Relaxed structures from a DFT study of these cases:
- the reaction Hthd → C11H19O2* + H* (by C-H scission; Hthd = 2,2,6,6-tetramethyl-3,5-heptanedione (enol)) on bare Cu(111)
- the reaction Hthd → thd* + H* (by O-H scission; Hthd = 2,2,6,6-tetramethyl-3,5-heptanedione (enol)) on bare Cu(111)
- 2,2,6,6-tetramethyl-3,5-heptanedione (enol) adsorbed on bare Cu(111)

They can include metastable forms and reference structures, such as a clean host or a free molecule. Learned potentials proposed many of the starting structures, and made any amorphous part.

A slab (C11Cu108H20O2), relaxed in r2SCAN+rVV10 with the first 54 atoms held:
141
Lattice="13.0813 0 0 -6.5407 11.3288 0 0 0 30" pbc="T T F"
Cu 2.907 0 6
Cu 7.267 0 6
Cu 11.628 0 6
Cu 0.727 1.259 6
Cu 5.087 1.259 6
Cu 9.448 1.259 6
Cu -1.454 2.518 6
Cu 2.907 2.518 6
Cu 7.267 2.518 6
Cu 0.727 3.776 6
Cu 5.087 3.776 6
Cu 9.448 3.776 6
Cu -1.454 5.035 6
Cu 2.907 5.035 6
Cu 7.267 5.035 6
Cu -3.634 6.294 6
Cu 0.727 6.294 6
Cu 5.087 6.294 6
Cu -1.454 7.552 6
Cu 2.907 7.552 6
Cu 7.267 7.552 6
Cu -3.634 8.811 6
Cu 0.727 8.811 6
Cu 5.087 8.811 6
Cu -5.814 10.07 6
Cu -1.454 10.07 6
Cu 2.907 10.07 6
Cu 1.454 0 8.056
Cu 5.814 0 8.056
Cu 10.174 0 8.056
Cu -0.727 1.259 8.056
Cu 3.634 1.259 8.056
Cu 7.994 1.259 8.056
Cu 1.454 2.518 8.056
Cu 5.814 2.518 8.056
Cu 10.174 2.518 8.056
Cu -0.727 3.776 8.056
Cu 3.634 3.776 8.056
Cu 7.994 3.776 8.056
Cu -2.907 5.035 8.056
Cu 1.454 5.035 8.056
Cu 5.814 5.035 8.056
Cu -0.727 6.294 8.056
Cu 3.634 6.294 8.056
Cu 7.994 6.294 8.056
Cu -2.907 7.552 8.056
Cu 1.454 7.552 8.056
Cu 5.814 7.552 8.056
Cu -5.087 8.811 8.056
Cu -0.727 8.811 8.056
Cu 3.634 8.811 8.056
Cu -2.907 10.07 8.056
Cu 1.454 10.07 8.056
Cu 5.814 10.07 8.056
Cu 4.357 -0.001 10.096
Cu 2.18 1.257 10.099
Cu 6.538 1.253 10.095
Cu 10.898 1.254 10.093
Cu 0.002 2.514 10.094
Cu 4.359 2.514 10.097
Cu 8.722 2.514 10.097
Cu -2.174 3.783 10.124
Cu 2.182 3.775 10.096
Cu 6.54 3.774 10.096
Cu -0.012 5.031 10.124
Cu 4.363 5.035 10.095
Cu 8.72 5.033 10.098
Cu -2.175 6.279 10.123
Cu 2.182 6.291 10.095
Cu 6.54 6.296 10.096
Cu -4.361 7.553 10.095
Cu 0 7.552 10.094
Cu 4.363 7.553 10.095
Cu -2.185 8.811 10.092
Cu 2.182 8.809 10.096
Cu 6.541 8.811 10.099
Cu -4.363 10.07 10.099
Cu -0.003 10.069 10.095
Cu 4.36 10.068 10.099
Cu 2.177 11.324 10.098
Cu 6.539 11.326 10.099
Cu 0.729 1.249 12.137
Cu 9.447 1.249 12.13
Cu 5.084 1.255 12.136
Cu 2.91 2.511 12.139
Cu 7.258 2.506 12.121
Cu 11.633 2.494 12.115
Cu 0.74 3.759 12.127
Cu 5.08 3.772 12.127
Cu 9.429 3.769 12.128
Cu 2.912 5.031 12.13
Cu 7.258 5.038 12.124
Cu 0.739 6.301 12.116
Cu 5.084 6.293 12.133
Cu 9.433 6.3 12.131
Cu -1.458 7.566 12.115
Cu 2.915 7.555 12.13
Cu 7.263 7.553 12.139
Cu -3.639 8.812 12.136
Cu 0.73 8.82 12.123
Cu 5.088 8.809 12.138
Cu -1.456 10.074 12.131
Cu 2.907 10.067 12.139
Cu 7.266 10.067 12.139
Cu -3.635 11.325 12.137
Cu 0.725 11.326 12.139
Cu 5.086 11.32 12.138
Cu -1.452 5.035 12.248
H 0.61 6.659 14.295
H 10.494 3.883 14.604
O -1.352 4.888 14.573
H -1.365 8.24 14.598
H 7.061 3.355 14.714
H 6.749 5.097 14.8
O 9.583 3.616 14.947
C 6.833 4.18 15.393
C 0.661 6.513 15.383
C -1.697 5.682 15.495
H 1.048 5.508 15.559
C -1.24 8.119 15.68
C 9.241 4.556 15.813
H 1.37 7.246 15.772
H 5.862 3.985 15.853
C -0.708 6.718 16.019
H -0.525 8.875 16.016
C -2.991 5.6 16.086
H -2.203 8.318 16.152
C 7.909 4.318 16.479
H 8.259 2.169 16.598
H -3.28 6.33 16.824
H 7.461 6.408 16.9
C 8.013 2.997 17.262
C 7.53 5.454 17.426
C -0.579 6.568 17.544
H 7.054 2.786 17.741
H -0.257 5.56 17.814
H 6.553 5.242 17.863
H 0.17 7.274 17.908
H 8.779 3.062 18.038
H -1.516 6.778 18.059
H 8.246 5.554 18.245

A slab (C11Cu108H20O2), relaxed in r2SCAN+rVV10 with the first 54 atoms held:
141
Lattice="13.0813 0 0 -6.5407 11.3288 0 0 0 30" pbc="T T F"
Cu 2.907 0 6
Cu 7.267 0 6
Cu 11.628 0 6
Cu 0.727 1.259 6
Cu 5.087 1.259 6
Cu 9.448 1.259 6
Cu -1.454 2.518 6
Cu 2.907 2.518 6
Cu 7.267 2.518 6
Cu 0.727 3.776 6
Cu 5.087 3.776 6
Cu 9.448 3.776 6
Cu -1.454 5.035 6
Cu 2.907 5.035 6
Cu 7.267 5.035 6
Cu -3.634 6.294 6
Cu 0.727 6.294 6
Cu 5.087 6.294 6
Cu -1.454 7.552 6
Cu 2.907 7.552 6
Cu 7.267 7.552 6
Cu -3.634 8.811 6
Cu 0.727 8.811 6
Cu 5.087 8.811 6
Cu -5.814 10.07 6
Cu -1.454 10.07 6
Cu 2.907 10.07 6
Cu 1.454 0 8.056
Cu 5.814 0 8.056
Cu 10.174 0 8.056
Cu -0.727 1.259 8.056
Cu 3.634 1.259 8.056
Cu 7.994 1.259 8.056
Cu 1.454 2.518 8.056
Cu 5.814 2.518 8.056
Cu 10.174 2.518 8.056
Cu -0.727 3.776 8.056
Cu 3.634 3.776 8.056
Cu 7.994 3.776 8.056
Cu -2.907 5.035 8.056
Cu 1.454 5.035 8.056
Cu 5.814 5.035 8.056
Cu -0.727 6.294 8.056
Cu 3.634 6.294 8.056
Cu 7.994 6.294 8.056
Cu -2.907 7.552 8.056
Cu 1.454 7.552 8.056
Cu 5.814 7.552 8.056
Cu -5.087 8.811 8.056
Cu -0.727 8.811 8.056
Cu 3.634 8.811 8.056
Cu -2.907 10.07 8.056
Cu 1.454 10.07 8.056
Cu 5.814 10.07 8.056
Cu 0.003 0.001 10.096
Cu 8.72 -0.001 10.098
Cu 2.182 1.258 10.098
Cu 6.539 1.257 10.093
Cu 10.9 1.256 10.099
Cu 0.005 2.517 10.091
Cu 4.359 2.515 10.097
Cu 8.727 2.526 10.131
Cu 2.183 3.774 10.099
Cu 6.537 3.773 10.093
Cu 10.889 3.776 10.122
Cu 0.002 5.031 10.096
Cu 4.36 5.033 10.098
Cu 8.727 5.023 10.121
Cu -2.179 6.292 10.099
Cu 2.18 6.29 10.098
Cu 6.54 6.295 10.092
Cu 0.001 7.547 10.096
Cu 4.359 7.553 10.097
Cu 8.72 7.552 10.094
Cu -2.181 8.808 10.096
Cu 2.178 8.806 10.095
Cu 6.539 8.815 10.094
Cu -4.361 10.07 10.097
Cu -0.003 10.064 10.095
Cu 4.36 10.069 10.097
Cu -2.18 11.326 10.099
Cu 9.449 1.238 12.137
Cu 0.732 1.254 12.137
Cu 5.08 1.254 12.136
Cu -1.432 2.508 12.11
Cu 2.906 2.514 12.139
Cu 7.247 2.511 12.13
Cu 0.732 3.774 12.136
Cu 5.078 3.771 12.135
Cu -1.436 5.043 12.129
Cu 2.906 5.032 12.138
Cu 7.248 5.033 12.112
Cu -3.631 6.308 12.12
Cu 0.731 6.293 12.139
Cu 5.08 6.294 12.131
Cu 2.906 7.546 12.136
Cu -1.449 7.556 12.135
Cu 7.262 7.556 12.121
Cu -3.633 8.818 12.132
Cu 0.724 8.805 12.131
Cu 5.088 8.806 12.136
Cu -5.813 10.067 12.137
Cu -1.458 10.066 12.134
Cu 2.906 10.054 12.123
Cu -3.635 11.327 12.137
Cu 0.717 11.323 12.119
Cu 5.097 11.318 12.128
Cu 9.45 3.78 12.247
H 8.907 6.351 14.334
H 9.939 2.269 14.569
O 9.629 3.783 14.577
H 6.572 5.348 14.563
H 2.42 10.151 14.556
H 0.072 11.162 14.653
O 9.739 1.303 14.829
C 8.686 3.804 15.428
C 9.035 6.283 15.422
C 8.674 1.374 15.604
C 6.726 5.337 15.649
H -2.981 6.155 15.618
C 2.467 10.22 15.648
C 0.164 11.198 15.743
H 8.702 7.232 15.847
C 8.112 2.596 15.902
H 3.516 10.314 15.929
C 8.209 5.137 15.994
H 6.386 6.3 16.039
H 6.065 0.674 16.107
H 6.094 4.552 16.066
H 2.074 9.286 16.055
H -0.208 10.251 16.141
C 8.17 0.061 16.163
H 7.272 2.632 16.579
C 8.382 5.107 17.523
C 8.262 0.116 17.698
H 9.424 4.926 17.795
H 8.084 6.073 17.935
H 9.292 0.281 18.023
H 7.767 4.336 17.988
H 7.639 0.911 18.111
H 1.379 10.494 18.111

A slab (C11Cu108H20O2), relaxed in r2SCAN+rVV10 with the first 54 atoms held:
141
Lattice="13.0813 0 0 -6.5407 11.3288 0 0 0 30" pbc="T T F"
Cu 2.907 0 6
Cu 7.267 0 6
Cu 11.628 0 6
Cu 0.727 1.259 6
Cu 5.087 1.259 6
Cu 9.448 1.259 6
Cu -1.454 2.518 6
Cu 2.907 2.518 6
Cu 7.267 2.518 6
Cu 0.727 3.776 6
Cu 5.087 3.776 6
Cu 9.448 3.776 6
Cu -1.454 5.035 6
Cu 2.907 5.035 6
Cu 7.267 5.035 6
Cu -3.634 6.294 6
Cu 0.727 6.294 6
Cu 5.087 6.294 6
Cu -1.454 7.552 6
Cu 2.907 7.552 6
Cu 7.267 7.552 6
Cu -3.634 8.811 6
Cu 0.727 8.811 6
Cu 5.087 8.811 6
Cu -5.814 10.07 6
Cu -1.454 10.07 6
Cu 2.907 10.07 6
Cu 1.454 0 8.056
Cu 5.814 0 8.056
Cu 10.174 0 8.056
Cu -0.727 1.259 8.056
Cu 3.634 1.259 8.056
Cu 7.994 1.259 8.056
Cu 1.454 2.518 8.056
Cu 5.814 2.518 8.056
Cu 10.174 2.518 8.056
Cu -0.727 3.776 8.056
Cu 3.634 3.776 8.056
Cu 7.994 3.776 8.056
Cu -2.907 5.035 8.056
Cu 1.454 5.035 8.056
Cu 5.814 5.035 8.056
Cu -0.727 6.294 8.056
Cu 3.634 6.294 8.056
Cu 7.994 6.294 8.056
Cu -2.907 7.552 8.056
Cu 1.454 7.552 8.056
Cu 5.814 7.552 8.056
Cu -5.087 8.811 8.056
Cu -0.727 8.811 8.056
Cu 3.634 8.811 8.056
Cu -2.907 10.07 8.056
Cu 1.454 10.07 8.056
Cu 5.814 10.07 8.056
Cu 13.079 -0.001 10.099
Cu 2.177 1.256 10.096
Cu 6.537 1.255 10.096
Cu 10.9 1.257 10.099
Cu 0 2.516 10.099
Cu 4.359 2.513 10.096
Cu 8.719 2.512 10.093
Cu -2.177 3.774 10.091
Cu 2.179 3.772 10.096
Cu 6.547 3.782 10.124
Cu 0.004 5.034 10.096
Cu 4.359 5.033 10.095
Cu 8.71 5.033 10.125
Cu -2.181 6.29 10.1
Cu 2.181 6.295 10.094
Cu 6.548 6.28 10.123
Cu 8.721 7.549 10.101
Cu 0.003 7.551 10.096
Cu 4.36 7.555 10.092
Cu -2.18 8.81 10.095
Cu 2.18 8.813 10.096
Cu 6.538 8.81 10.095
Cu -4.365 10.071 10.094
Cu 0 10.068 10.098
Cu 4.359 10.071 10.098
Cu -2.184 11.325 10.095
Cu 2.178 11.327 10.099
Cu 2.904 0 12.135
Cu 5.084 1.25 12.132
Cu 9.45 1.248 12.138
Cu 0.724 1.254 12.138
Cu -1.45 2.51 12.138
Cu 2.897 2.509 12.131
Cu 7.271 2.492 12.127
Cu 0.726 3.772 12.138
Cu 5.069 3.766 12.119
Cu 9.462 3.753 12.109
Cu -1.446 5.026 12.127
Cu 2.894 5.034 12.123
Cu -3.622 6.303 12.136
Cu 0.726 6.292 12.135
Cu 5.073 6.302 12.115
Cu -1.444 7.557 12.123
Cu 2.9 7.554 12.131
Cu 7.263 7.566 12.132
Cu -3.636 8.82 12.121
Cu 0.729 8.81 12.136
Cu 5.084 8.814 12.135
Cu -1.454 10.071 12.132
Cu 2.906 10.068 12.136
Cu 7.263 10.072 12.137
Cu 0.725 11.32 12.14
Cu 5.086 11.325 12.139
Cu 7.261 5.026 12.244
H 4.783 4.114 14.334
H -1.896 8.08 14.533
O 7.353 4.841 14.57
H 8.805 5.373 14.558
H 4.423 6.622 14.593
H -4.01 9.507 14.739
O 9.523 6.05 14.821
C 4.918 4.025 15.42
C 6.846 5.622 15.434
H 5.587 3.183 15.598
C 8.907 6.91 15.608
C -1.898 7.956 15.621
C 4.515 6.484 15.677
H 3.939 3.804 15.849
H -1.411 7.007 15.848
C -3.95 9.375 15.824
C 7.575 6.741 15.915
C 5.464 5.322 16.004
H -1.304 8.768 16.046
H 3.518 6.263 16.067
H 4.853 7.429 16.106
C -3.319 8.02 16.179
H -4.957 9.478 16.23
H -3.331 10.18 16.226
H 7.107 7.429 16.601
C 5.588 5.172 17.531
C -3.273 7.856 17.708
H 6.288 4.375 17.789
H 4.611 4.916 17.945
H 5.926 6.093 18.006
H -2.85 6.888 17.985
H -2.643 8.64 18.133
H -4.266 7.937 18.151

A slab (C11Cu108H20O2), relaxed in r2SCAN+rVV10 with the first 54 atoms held:
141
Lattice="13.0813 0 0 -6.5407 11.3288 0 0 0 30" pbc="T T F"
Cu 2.907 0 6
Cu 7.267 0 6
Cu 11.628 0 6
Cu 0.727 1.259 6
Cu 5.087 1.259 6
Cu 9.448 1.259 6
Cu -1.454 2.518 6
Cu 2.907 2.518 6
Cu 7.267 2.518 6
Cu 0.727 3.776 6
Cu 5.087 3.776 6
Cu 9.448 3.776 6
Cu -1.454 5.035 6
Cu 2.907 5.035 6
Cu 7.267 5.035 6
Cu -3.634 6.294 6
Cu 0.727 6.294 6
Cu 5.087 6.294 6
Cu -1.454 7.552 6
Cu 2.907 7.552 6
Cu 7.267 7.552 6
Cu -3.634 8.811 6
Cu 0.727 8.811 6
Cu 5.087 8.811 6
Cu -5.814 10.07 6
Cu -1.454 10.07 6
Cu 2.907 10.07 6
Cu 1.454 0 8.056
Cu 5.814 0 8.056
Cu 10.174 0 8.056
Cu -0.727 1.259 8.056
Cu 3.634 1.259 8.056
Cu 7.994 1.259 8.056
Cu 1.454 2.518 8.056
Cu 5.814 2.518 8.056
Cu 10.174 2.518 8.056
Cu -0.727 3.776 8.056
Cu 3.634 3.776 8.056
Cu 7.994 3.776 8.056
Cu -2.907 5.035 8.056
Cu 1.454 5.035 8.056
Cu 5.814 5.035 8.056
Cu -0.727 6.294 8.056
Cu 3.634 6.294 8.056
Cu 7.994 6.294 8.056
Cu -2.907 7.552 8.056
Cu 1.454 7.552 8.056
Cu 5.814 7.552 8.056
Cu -5.087 8.811 8.056
Cu -0.727 8.811 8.056
Cu 3.634 8.811 8.056
Cu -2.907 10.07 8.056
Cu 1.454 10.07 8.056
Cu 5.814 10.07 8.056
Cu 4.36 -0.001 10.098
Cu 8.719 0.002 10.098
Cu 13.076 0.002 10.094
Cu 2.177 1.255 10.095
Cu 6.539 1.258 10.099
Cu 10.898 1.259 10.098
Cu -0.004 2.515 10.095
Cu 4.357 2.514 10.096
Cu 8.72 2.517 10.099
Cu -2.181 3.775 10.099
Cu 2.179 3.772 10.095
Cu 6.539 3.771 10.094
Cu -0.002 5.032 10.095
Cu 4.367 5.042 10.124
Cu 8.724 5.034 10.092
Cu -2.177 6.293 10.096
Cu 2.179 6.292 10.094
Cu 6.529 6.292 10.126
Cu 4.368 7.539 10.124
Cu 8.72 7.549 10.1
Cu 0 7.554 10.094
Cu -2.178 8.811 10.096
Cu 2.18 8.815 10.092
Cu 6.54 8.808 10.101
Cu -4.36 10.069 10.095
Cu 0 10.072 10.096
Cu 4.358 10.069 10.095
Cu 2.907 0.003 12.131
Cu 7.266 0 12.136
Cu 11.624 0.003 12.136
Cu 0.725 1.26 12.134
Cu 5.086 1.251 12.14
Cu 9.447 1.257 12.139
Cu 2.904 2.51 12.132
Cu 7.269 2.509 12.138
Cu 11.625 2.514 12.138
Cu 0.717 3.769 12.131
Cu 5.09 3.753 12.128
Cu 9.451 3.77 12.138
Cu -1.454 5.032 12.138
Cu 2.889 5.025 12.118
Cu 7.282 5.014 12.111
Cu -3.627 6.286 12.127
Cu 0.714 6.294 12.122
Cu -1.454 7.551 12.135
Cu 2.893 7.561 12.115
Cu 7.279 7.563 12.137
Cu -3.624 8.816 12.123
Cu 0.72 8.815 12.129
Cu 5.082 8.826 12.132
Cu -5.816 10.08 12.119
Cu -1.452 10.07 12.136
Cu 2.903 10.074 12.134
Cu 5.08 6.286 12.247
H 2.598 5.333 14.336
H -4.18 9.462 14.517
O 5.156 6.115 14.576
H 6.607 6.675 14.575
H 2.164 7.836 14.577
H 6.755 10.844 14.725
O 7.303 7.371 14.838
C 2.732 5.263 15.423
C 4.624 6.902 15.416
H 3.419 4.437 15.614
C 6.655 8.237 15.593
C -4.178 9.344 15.606
C 2.271 7.713 15.661
H -3.665 8.411 15.838
C 6.816 10.71 15.81
H 1.756 5.027 15.853
C 5.321 8.05 15.878
C 3.25 6.578 15.992
H -3.609 10.175 16.027
H 1.284 7.475 16.065
H 2.591 8.671 16.075
H 0.874 0.2 16.216
C 7.48 9.371 16.162
H 5.806 10.789 16.215
H 4.829 8.744 16.541
C 3.386 6.445 17.52
C 7.529 9.205 17.692
H 4.109 5.669 17.782
H 2.418 6.166 17.942
H 3.702 7.379 17.985
H 7.975 8.247 17.967
H 6.533 9.261 18.133
H -4.942 10.003 18.119

A slab (C11Cu108H20O2), relaxed in r2SCAN+rVV10 with the first 54 atoms held:
141
Lattice="13.0813 0 0 -6.5407 11.3288 0 0 0 30" pbc="T T F"
Cu 2.907 0 6
Cu 7.267 0 6
Cu 11.628 0 6
Cu 0.727 1.259 6
Cu 5.087 1.259 6
Cu 9.448 1.259 6
Cu -1.454 2.518 6
Cu 2.907 2.518 6
Cu 7.267 2.518 6
Cu 0.727 3.776 6
Cu 5.087 3.776 6
Cu 9.448 3.776 6
Cu -1.454 5.035 6
Cu 2.907 5.035 6
Cu 7.267 5.035 6
Cu -3.634 6.294 6
Cu 0.727 6.294 6
Cu 5.087 6.294 6
Cu -1.454 7.552 6
Cu 2.907 7.552 6
Cu 7.267 7.552 6
Cu -3.634 8.811 6
Cu 0.727 8.811 6
Cu 5.087 8.811 6
Cu -5.814 10.07 6
Cu -1.454 10.07 6
Cu 2.907 10.07 6
Cu 1.454 0 8.056
Cu 5.814 0 8.056
Cu 10.174 0 8.056
Cu -0.727 1.259 8.056
Cu 3.634 1.259 8.056
Cu 7.994 1.259 8.056
Cu 1.454 2.518 8.056
Cu 5.814 2.518 8.056
Cu 10.174 2.518 8.056
Cu -0.727 3.776 8.056
Cu 3.634 3.776 8.056
Cu 7.994 3.776 8.056
Cu -2.907 5.035 8.056
Cu 1.454 5.035 8.056
Cu 5.814 5.035 8.056
Cu -0.727 6.294 8.056
Cu 3.634 6.294 8.056
Cu 7.994 6.294 8.056
Cu -2.907 7.552 8.056
Cu 1.454 7.552 8.056
Cu 5.814 7.552 8.056
Cu -5.087 8.811 8.056
Cu -0.727 8.811 8.056
Cu 3.634 8.811 8.056
Cu -2.907 10.07 8.056
Cu 1.454 10.07 8.056
Cu 5.814 10.07 8.056
Cu 2.183 1.258 10.096
Cu 6.542 1.257 10.098
Cu 10.902 1.262 10.093
Cu 0.001 2.516 10.098
Cu 4.359 2.519 10.095
Cu 8.722 2.518 10.094
Cu -2.181 3.777 10.097
Cu 2.179 3.776 10.098
Cu 6.539 3.778 10.095
Cu -0.002 5.031 10.1
Cu 4.357 5.035 10.096
Cu 8.72 5.034 10.099
Cu -2.181 6.29 10.1
Cu 2.177 6.291 10.096
Cu 6.54 6.293 10.097
Cu -4.358 7.55 10.098
Cu -0.002 7.545 10.091
Cu 4.36 7.55 10.099
Cu -2.18 8.805 10.097
Cu 2.188 8.818 10.12
Cu 6.543 8.81 10.093
Cu -4.355 10.067 10.095
Cu 0 10.07 10.099
Cu 4.35 10.068 10.12
Cu -6.537 11.327 10.092
Cu -2.18 11.326 10.097
Cu 2.186 11.317 10.129
Cu 7.252 0.004 12.137
Cu 11.638 0.012 12.112
Cu 0.733 1.261 12.13
Cu 5.076 1.263 12.123
Cu 9.453 1.274 12.131
Cu -1.451 2.524 12.135
Cu 2.903 2.518 12.136
Cu 7.27 2.525 12.12
Cu 0.726 3.775 12.138
Cu 5.085 3.778 12.13
Cu 9.45 3.78 12.138
Cu -1.454 5.033 12.141
Cu 2.906 5.028 12.139
Cu 7.268 5.035 12.135
Cu 0.724 6.287 12.137
Cu 5.09 6.285 12.137
Cu 9.448 6.29 12.141
Cu -1.457 7.545 12.138
Cu 2.908 7.53 12.129
Cu 7.275 7.545 12.132
Cu -3.635 8.807 12.138
Cu 0.711 8.793 12.108
Cu 5.101 8.799 12.12
Cu -5.805 10.069 12.121
Cu -1.465 10.062 12.128
Cu -3.636 11.327 12.136
Cu 2.91 10.061 12.237
H 5.427 9.29 14.347
H 5.407 1.652 14.517
H 12.241 0.491 14.552
O 2.842 9.917 14.593
H 1.371 10.384 14.582
H 7.455 3.19 14.691
O 0.625 11.033 14.834
C 5.315 9.226 15.438
C 3.322 10.741 15.43
C 12.158 0.375 15.639
C 7.747 0.61 15.595
C 5.423 1.545 15.608
H 4.689 8.359 15.652
C 7.403 3.068 15.778
C 9.089 0.51 15.891
H 4.986 0.576 15.852
H 6.311 9.063 15.856
H 0.083 0.209 16.03
H 11.781 1.316 16.045
H 4.793 2.333 16.024
C 4.719 10.513 15.998
C 6.844 1.688 16.153
H 8.405 3.229 16.181
H 6.745 3.846 16.171
H 9.531 1.235 16.557
C 4.608 10.393 17.528
C 6.816 1.542 17.686
H 3.935 9.581 17.81
H 5.595 10.179 17.943
H 6.454 0.555 17.978
H 4.244 11.315 17.984
H 7.805 1.689 18.121
H 6.143 2.293 18.105

A slab (C11Cu108H20O2), relaxed in r2SCAN+rVV10 with the first 54 atoms held:
141
Lattice="13.0813 0 0 -6.5407 11.3288 0 0 0 30" pbc="T T F"
Cu 2.907 0 6
Cu 7.267 0 6
Cu 11.628 0 6
Cu 0.727 1.259 6
Cu 5.087 1.259 6
Cu 9.448 1.259 6
Cu -1.454 2.518 6
Cu 2.907 2.518 6
Cu 7.267 2.518 6
Cu 0.727 3.776 6
Cu 5.087 3.776 6
Cu 9.448 3.776 6
Cu -1.454 5.035 6
Cu 2.907 5.035 6
Cu 7.267 5.035 6
Cu -3.634 6.294 6
Cu 0.727 6.294 6
Cu 5.087 6.294 6
Cu -1.454 7.552 6
Cu 2.907 7.552 6
Cu 7.267 7.552 6
Cu -3.634 8.811 6
Cu 0.727 8.811 6
Cu 5.087 8.811 6
Cu -5.814 10.07 6
Cu -1.454 10.07 6
Cu 2.907 10.07 6
Cu 1.454 0 8.056
Cu 5.814 0 8.056
Cu 10.174 0 8.056
Cu -0.727 1.259 8.056
Cu 3.634 1.259 8.056
Cu 7.994 1.259 8.056
Cu 1.454 2.518 8.056
Cu 5.814 2.518 8.056
Cu 10.174 2.518 8.056
Cu -0.727 3.776 8.056
Cu 3.634 3.776 8.056
Cu 7.994 3.776 8.056
Cu -2.907 5.035 8.056
Cu 1.454 5.035 8.056
Cu 5.814 5.035 8.056
Cu -0.727 6.294 8.056
Cu 3.634 6.294 8.056
Cu 7.994 6.294 8.056
Cu -2.907 7.552 8.056
Cu 1.454 7.552 8.056
Cu 5.814 7.552 8.056
Cu -5.087 8.811 8.056
Cu -0.727 8.811 8.056
Cu 3.634 8.811 8.056
Cu -2.907 10.07 8.056
Cu 1.454 10.07 8.056
Cu 5.814 10.07 8.056
Cu 13.079 0 10.095
Cu 2.181 1.257 10.098
Cu 6.539 1.254 10.099
Cu 10.897 1.254 10.094
Cu 0.001 2.515 10.095
Cu 4.361 2.512 10.096
Cu 8.719 2.515 10.095
Cu -2.179 3.776 10.101
Cu 2.184 3.774 10.096
Cu 6.541 3.769 10.092
Cu 0 5.035 10.099
Cu 4.361 5.03 10.094
Cu 8.729 5.045 10.122
Cu -2.19 6.292 10.125
Cu 2.185 6.291 10.097
Cu 6.54 6.292 10.094
Cu -4.354 7.543 10.124
Cu 0.003 7.551 10.092
Cu 4.359 7.553 10.096
Cu -2.181 8.814 10.093
Cu 2.18 8.809 10.099
Cu 6.54 8.812 10.095
Cu -4.363 10.07 10.096
Cu 0 10.068 10.1
Cu 4.357 10.069 10.095
Cu -2.182 11.327 10.099
Cu 2.178 11.326 10.099
Cu 2.907 0.003 12.14
Cu 0.728 1.252 12.131
Cu 5.087 1.256 12.138
Cu 9.444 1.25 12.136
Cu 2.91 2.512 12.135
Cu 7.265 2.508 12.134
Cu 11.627 2.503 12.121
Cu 0.737 3.766 12.123
Cu 5.081 3.768 12.13
Cu 9.445 3.756 12.129
Cu -1.44 5.02 12.136
Cu 2.908 5.031 12.136
Cu 7.254 5.021 12.112
Cu 0.735 6.297 12.126
Cu 5.075 6.289 12.123
Cu -1.439 7.57 12.109
Cu 2.907 7.551 12.139
Cu 7.251 7.557 12.12
Cu -3.63 8.829 12.128
Cu 0.731 8.813 12.139
Cu 5.078 8.814 12.131
Cu -5.816 10.072 12.133
Cu -1.451 10.075 12.139
Cu 2.905 10.068 12.138
Cu 0.726 11.326 12.14
Cu 5.085 11.322 12.133
Cu 9.441 6.295 12.243
H 6.92 7.073 14.334
H 0.41 3.39 14.559
H 6.644 4.55 14.57
H -2.1 5.956 14.569
O -3.567 6.438 14.582
H 11.447 1.856 14.671
O -1.359 5.304 14.829
C 9.03 5.631 15.433
C 7.044 7.156 15.422
C -1.946 4.416 15.608
H 7.681 8.021 15.613
C 0.376 3.475 15.651
C 6.73 4.681 15.655
C 11.467 1.961 15.761
H 6.055 7.336 15.847
H 0.815 4.437 15.922
C 9.796 4.535 15.91
H 5.725 4.859 16.047
C 7.634 5.874 15.997
H 10.452 1.805 16.131
H 0.994 2.676 16.063
H 7.102 3.745 16.075
H 12.107 1.171 16.161
C -1.054 3.331 16.171
H 9.35 3.824 16.587
C 7.746 6.016 17.526
C -1.051 3.449 17.705
H 8.413 6.836 17.795
H 6.757 6.23 17.937
H -0.685 4.427 18.023
H 8.116 5.104 17.995
H -0.392 2.684 18.121
H 11.033 3.302 18.122
